Relaxed surfaces of Hf3InN (Cmcm)

Miller indices refer to the conventional cell with roughly a = 3.3 Å, b = 11.8 Å, c = 9.2 Å. A slab's termination, or an adsorbate's site, needn't be the most stable one. Unless it was free, the lattice is the bulk crystal's, which may come from another functional.

A (130) slab with H added as an adsorbate (HHf24In8N8), relaxed in RPBE with the first 20 atoms held:
41
Lattice="7.8081 0 0 0 9.1932 0 0 0 23.9207" pbc="T T F"
In 2.325 6.895 6.122
In 1.242 2.298 6.728
Hf 7.753 4.965 6.659
Hf 7.753 8.825 6.659
Hf 5.261 6.895 6.768
N 5.677 0.012 6.86
N 5.677 4.584 6.86
Hf 3.547 0.401 7.285
Hf 6.023 2.298 7.305
Hf 3.547 4.196 7.285
In 0.234 6.895 8.819
Hf 5.727 4.915 9.161
Hf 3.247 6.895 9.172
Hf 5.727 8.875 9.161
N 3.52 0.022 9.493
N 3.52 4.575 9.493
Hf 1.338 0.414 9.671
Hf 3.906 2.298 9.741
Hf 1.338 4.183 9.671
In 6.881 2.298 10.071
In 5.759 6.895 11.363
Hf 3.499 5.006 11.747
Hf 0.929 6.895 11.684
Hf 3.499 8.784 11.747
N 1.313 4.62 11.929
N 1.313 9.17 11.929
Hf 1.583 2.298 12.213
Hf 6.917 0.318 12.266
Hf 6.917 4.278 12.266
In 4.59 2.298 12.59
Hf 1.305 4.999 14.134
Hf 6.625 6.895 14.134
Hf 1.305 8.791 14.134
N 6.987 4.608 14.553
N 6.987 9.182 14.553
Hf 7.411 2.298 14.653
In 3.622 6.895 14.712
Hf 4.904 0.417 14.795
Hf 4.904 4.18 14.795
In 2.504 2.298 15.238
H 5.657 2.299 15.675

A (130) slab with H added as an adsorbate (HHf24In8N8), relaxed in RPBE with the first 20 atoms held:
41
Lattice="7.8081 0 0 0 9.1932 0 0 0 23.9207" pbc="T T F"
In 2.325 6.895 6.122
In 1.242 2.298 6.728
Hf 7.753 4.965 6.659
Hf 7.753 8.825 6.659
Hf 5.261 6.895 6.768
N 5.677 0.012 6.86
N 5.677 4.584 6.86
Hf 3.547 0.401 7.285
Hf 6.023 2.298 7.305
Hf 3.547 4.196 7.285
In 0.234 6.895 8.819
Hf 5.727 4.915 9.161
Hf 3.247 6.895 9.172
Hf 5.727 8.875 9.161
N 3.52 0.022 9.493
N 3.52 4.575 9.493
Hf 1.338 0.414 9.671
Hf 3.906 2.298 9.741
Hf 1.338 4.183 9.671
In 6.881 2.298 10.071
In 5.756 6.895 11.367
Hf 3.49 5.006 11.744
Hf 0.93 6.895 11.659
Hf 3.49 8.783 11.744
N 1.315 4.624 11.95
N 1.315 9.166 11.95
Hf 1.583 2.298 12.249
Hf 6.922 0.317 12.271
Hf 6.922 4.28 12.271
In 4.599 2.298 12.585
Hf 6.628 6.895 14.147
Hf 1.271 5.056 14.158
Hf 1.271 8.735 14.158
N 6.941 0.031 14.558
N 6.941 4.566 14.557
In 3.645 6.895 14.631
Hf 7.391 2.298 14.658
Hf 4.874 0.383 14.754
Hf 4.874 4.214 14.754
H 0.625 6.895 15.093
In 2.505 2.298 15.272

A (130) slab with N added as an adsorbate (Hf24In8N9), relaxed in RPBE with the first 20 atoms held:
41
Lattice="7.8081 0 0 0 9.1932 0 0 0 23.9207" pbc="T T F"
In 2.325 6.895 6.122
In 1.242 2.298 6.728
Hf 7.753 4.965 6.659
Hf 7.753 8.825 6.659
Hf 5.261 6.895 6.768
N 5.677 0.012 6.86
N 5.677 4.584 6.86
Hf 3.547 0.401 7.285
Hf 6.023 2.298 7.305
Hf 3.547 4.196 7.285
In 0.234 6.895 8.819
Hf 5.727 4.915 9.161
Hf 3.247 6.895 9.172
Hf 5.727 8.875 9.161
N 3.52 0.022 9.493
N 3.52 4.575 9.493
Hf 1.338 0.414 9.671
Hf 3.906 2.298 9.741
Hf 1.338 4.183 9.671
In 6.881 2.298 10.071
In 5.755 6.895 11.392
Hf 3.5 4.99 11.707
Hf 0.959 6.895 11.677
Hf 3.5 8.8 11.707
N 1.314 4.612 11.929
N 1.314 9.178 11.929
Hf 1.577 2.298 12.158
Hf 6.93 0.309 12.257
Hf 6.93 4.287 12.257
In 4.593 2.298 12.656
Hf 1.355 4.993 14.126
Hf 6.675 6.895 14.134
Hf 1.355 8.797 14.126
N 7.043 4.638 14.518
N 7.043 9.152 14.518
Hf 7.422 2.299 14.684
In 3.675 6.895 14.7
Hf 5.041 0.489 15.02
Hf 5.041 4.108 15.019
In 2.471 2.298 15.166
N 5.619 2.298 15.79

A (130) slab with N added as an adsorbate (Hf24In8N9), relaxed in RPBE with the first 20 atoms held:
41
Lattice="7.8081 0 0 0 9.1932 0 0 0 23.9207" pbc="T T F"
In 2.325 6.895 6.122
In 1.242 2.298 6.728
Hf 7.753 4.965 6.659
Hf 7.753 8.825 6.659
Hf 5.261 6.895 6.768
N 5.677 0.012 6.86
N 5.677 4.584 6.86
Hf 3.547 0.401 7.285
Hf 6.023 2.298 7.305
Hf 3.547 4.196 7.285
In 0.234 6.895 8.819
Hf 5.727 4.915 9.161
Hf 3.247 6.895 9.172
Hf 5.727 8.875 9.161
N 3.52 0.022 9.493
N 3.52 4.575 9.493
Hf 1.338 0.414 9.671
Hf 3.906 2.298 9.741
Hf 1.338 4.183 9.671
In 6.881 2.298 10.071
In 5.822 6.895 11.398
Hf 3.534 4.974 11.716
Hf 3.534 8.816 11.716
Hf 1.029 6.895 11.806
N 1.317 4.606 11.949
N 1.317 9.184 11.949
Hf 1.586 2.298 12.211
Hf 6.898 0.353 12.251
Hf 6.898 4.244 12.251
In 4.58 2.298 12.59
Hf 1.328 4.845 14.156
N 0.979 6.895 14.172
Hf 6.728 6.896 14.199
Hf 1.328 8.944 14.156
In 3.696 6.895 14.362
N 6.938 0.041 14.544
N 6.938 4.555 14.543
Hf 4.832 0.392 14.747
Hf 7.341 2.298 14.688
Hf 4.833 4.206 14.747
In 2.512 2.299 15.443

A (130) slab with Cl added as an adsorbate (ClHf24In8N8), relaxed in RPBE with the first 20 atoms held:
41
Lattice="7.8081 0 0 0 9.1932 0 0 0 23.9207" pbc="T T F"
In 2.325 6.895 6.122
In 1.242 2.298 6.728
Hf 7.753 4.965 6.659
Hf 7.753 8.825 6.659
Hf 5.261 6.895 6.768
N 5.677 0.012 6.86
N 5.677 4.584 6.86
Hf 3.547 0.401 7.285
Hf 6.023 2.298 7.305
Hf 3.547 4.196 7.285
In 0.234 6.895 8.819
Hf 5.727 4.915 9.161
Hf 3.247 6.895 9.172
Hf 5.727 8.875 9.161
N 3.52 0.022 9.493
N 3.52 4.575 9.493
Hf 1.338 0.414 9.671
Hf 3.906 2.298 9.741
Hf 1.338 4.183 9.671
In 6.881 2.298 10.071
In 5.754 6.895 11.363
Hf 3.498 4.996 11.739
Hf 0.934 6.895 11.679
Hf 3.498 8.794 11.739
N 1.308 4.619 11.924
N 1.308 9.171 11.924
Hf 1.57 2.298 12.187
Hf 6.914 0.314 12.26
Hf 6.914 4.283 12.26
In 4.589 2.298 12.654
Hf 1.308 4.988 14.125
Hf 6.633 6.895 14.125
Hf 1.308 8.802 14.125
N 6.995 4.618 14.543
N 6.995 9.172 14.543
Hf 7.411 2.298 14.661
In 3.62 6.895 14.672
Hf 4.918 0.371 14.849
Hf 4.918 4.226 14.849
In 2.495 2.298 15.188
Cl 5.822 2.298 16.718

A (130) slab with Cl added as an adsorbate (ClHf24In8N8), relaxed in RPBE with the first 20 atoms held:
41
Lattice="7.8081 0 0 0 9.1932 0 0 0 23.9207" pbc="T T F"
In 2.325 6.895 6.122
In 1.242 2.298 6.728
Hf 7.753 4.965 6.659
Hf 7.753 8.825 6.659
Hf 5.261 6.895 6.768
N 5.677 0.012 6.86
N 5.677 4.584 6.86
Hf 3.547 0.401 7.285
Hf 6.023 2.298 7.305
Hf 3.547 4.196 7.285
In 0.234 6.895 8.819
Hf 5.727 4.915 9.161
Hf 3.247 6.895 9.172
Hf 5.727 8.875 9.161
N 3.52 0.022 9.493
N 3.52 4.575 9.493
Hf 1.338 0.414 9.671
Hf 3.906 2.298 9.741
Hf 1.338 4.183 9.671
In 6.881 2.298 10.071
In 5.761 6.895 11.4
Hf 3.495 4.985 11.73
Hf 0.944 6.895 11.713
Hf 3.495 8.805 11.73
N 1.323 4.617 11.954
N 1.323 9.173 11.954
Hf 1.599 2.298 12.245
Hf 6.936 0.324 12.261
Hf 6.936 4.273 12.261
In 4.618 2.298 12.566
Hf 1.291 4.982 14.174
Hf 6.672 6.895 14.221
Hf 1.291 8.807 14.174
In 3.68 6.895 14.38
N 6.928 0.065 14.534
N 6.928 4.532 14.533
Hf 4.859 0.39 14.727
Hf 7.389 2.298 14.658
Hf 4.859 4.207 14.727
In 2.495 2.298 15.326
Cl 0.589 6.895 16.13

A (130) slab with Cl added as an adsorbate (ClHf24In8N8), relaxed in RPBE with the first 20 atoms held:
41
Lattice="7.8081 0 0 0 9.1932 0 0 0 23.9207" pbc="T T F"
In 2.325 6.895 6.122
In 1.242 2.298 6.728
Hf 7.753 4.965 6.659
Hf 7.753 8.825 6.659
Hf 5.261 6.895 6.768
N 5.677 0.012 6.86
N 5.677 4.584 6.86
Hf 3.547 0.401 7.285
Hf 6.023 2.298 7.305
Hf 3.547 4.196 7.285
In 0.234 6.895 8.819
Hf 5.727 4.915 9.161
Hf 3.247 6.895 9.172
Hf 5.727 8.875 9.161
N 3.52 0.022 9.493
N 3.52 4.575 9.493
Hf 1.338 0.414 9.671
Hf 3.906 2.298 9.741
Hf 1.338 4.183 9.671
In 6.881 2.298 10.071
In 5.754 6.896 11.378
Hf 3.514 4.967 11.736
Hf 0.948 6.898 11.682
Hf 3.479 8.789 11.7
N 1.314 4.622 11.92
N 1.303 9.191 11.927
Hf 1.573 2.308 12.209
Hf 6.921 0.313 12.265
Hf 6.916 4.27 12.261
In 4.585 2.219 12.701
Hf 1.317 5.001 14.12
Hf 6.671 6.883 14.131
Hf 1.305 8.825 14.125
N 7.019 9.187 14.532
N 6.989 4.617 14.563
In 3.642 6.955 14.557
Hf 7.404 2.341 14.652
Hf 4.887 4.272 14.741
Hf 5.034 0.392 15.176
In 2.524 2.329 15.259
Cl 5.29 0.291 17.534

A (010) slab with In2 beyond the crystal's formula (Hf24In10N8), relaxed in r2SCAN:
42
Lattice="3.3247 0 0 0 18.1152 0 0 0 26.8284" pbc="T T F"
In 0 6.959 7.434
In 0 15.677 7.438
In 1.662 2.241 7.561
Hf 1.662 4.949 8.993
Hf 1.662 17.662 9.028
Hf 1.662 8.802 9.073
Hf 1.662 13.869 9.104
Hf 0 2.248 10.012
Hf 0 11.338 10.138
N 0 4.54 10.415
N 0 18.084 10.447
N 0 9.097 10.512
N 0 13.565 10.547
Hf 0 6.827 10.854
Hf 0 15.816 10.912
Hf 1.662 0.317 11.883
Hf 1.662 4.192 11.853
Hf 1.662 9.406 11.956
Hf 1.662 13.261 11.99
In 1.662 6.783 13.339
In 0 2.252 13.413
In 1.662 15.863 13.416
In 0 11.332 13.489
Hf 0 4.854 14.838
Hf 0 8.709 14.872
Hf 0 17.799 14.945
Hf 0 13.923 14.975
Hf 1.662 2.299 15.916
Hf 1.662 11.288 15.975
N 1.662 4.55 16.281
N 1.662 9.018 16.317
N 1.662 0.031 16.382
N 1.662 13.575 16.413
Hf 1.662 6.777 16.691
Hf 1.662 15.867 16.817
Hf 0 4.246 17.724
Hf 0 0.453 17.8
Hf 0 9.313 17.755
Hf 0 13.166 17.835
In 0 15.874 19.267
In 1.662 2.438 19.39
In 1.662 11.156 19.394

A (010) slab with Hf2In4 beyond the crystal's formula (Hf26In12N8), relaxed in r2SCAN:
46
Lattice="3.3247 0 0 0 18.1152 0 0 0 29.7585" pbc="T T F"
Hf 0 9.4 7.883
In 0 6.651 8.842
In 1.662 11.604 8.839
In 0 15.858 8.879
In 1.662 2.216 9.016
Hf 1.662 8.77 10.371
Hf 1.662 4.841 10.528
Hf 1.662 14.041 10.554
Hf 1.662 17.712 10.551
Hf 0 11.327 11.409
Hf 0 2.245 11.551
N 0 4.527 11.947
N 0 9.078 11.918
N 0 13.564 11.951
N 0 18.092 11.968
Hf 0 6.81 12.292
Hf 0 15.835 12.418
Hf 1.662 9.407 13.302
Hf 1.662 0.316 13.409
Hf 1.662 4.233 13.386
Hf 1.662 13.195 13.378
In 1.662 6.849 14.798
In 0 2.293 14.882
In 1.662 15.822 14.876
In 0 11.266 14.96
Hf 0 17.8 16.349
Hf 0 4.92 16.381
Hf 0 13.882 16.373
Hf 0 8.708 16.456
Hf 1.662 2.28 17.34
Hf 1.662 11.306 17.467
N 1.662 0.024 17.791
N 1.662 4.551 17.808
N 1.662 9.037 17.84
N 1.662 13.588 17.811
Hf 1.662 15.87 18.207
Hf 1.662 6.788 18.35
Hf 0 0.403 19.207
Hf 0 4.074 19.205
Hf 0 13.274 19.23
Hf 0 9.345 19.387
In 0 15.899 20.743
In 1.662 2.257 20.88
In 0 6.511 20.92
In 1.662 11.464 20.916
Hf 1.662 8.715 21.876
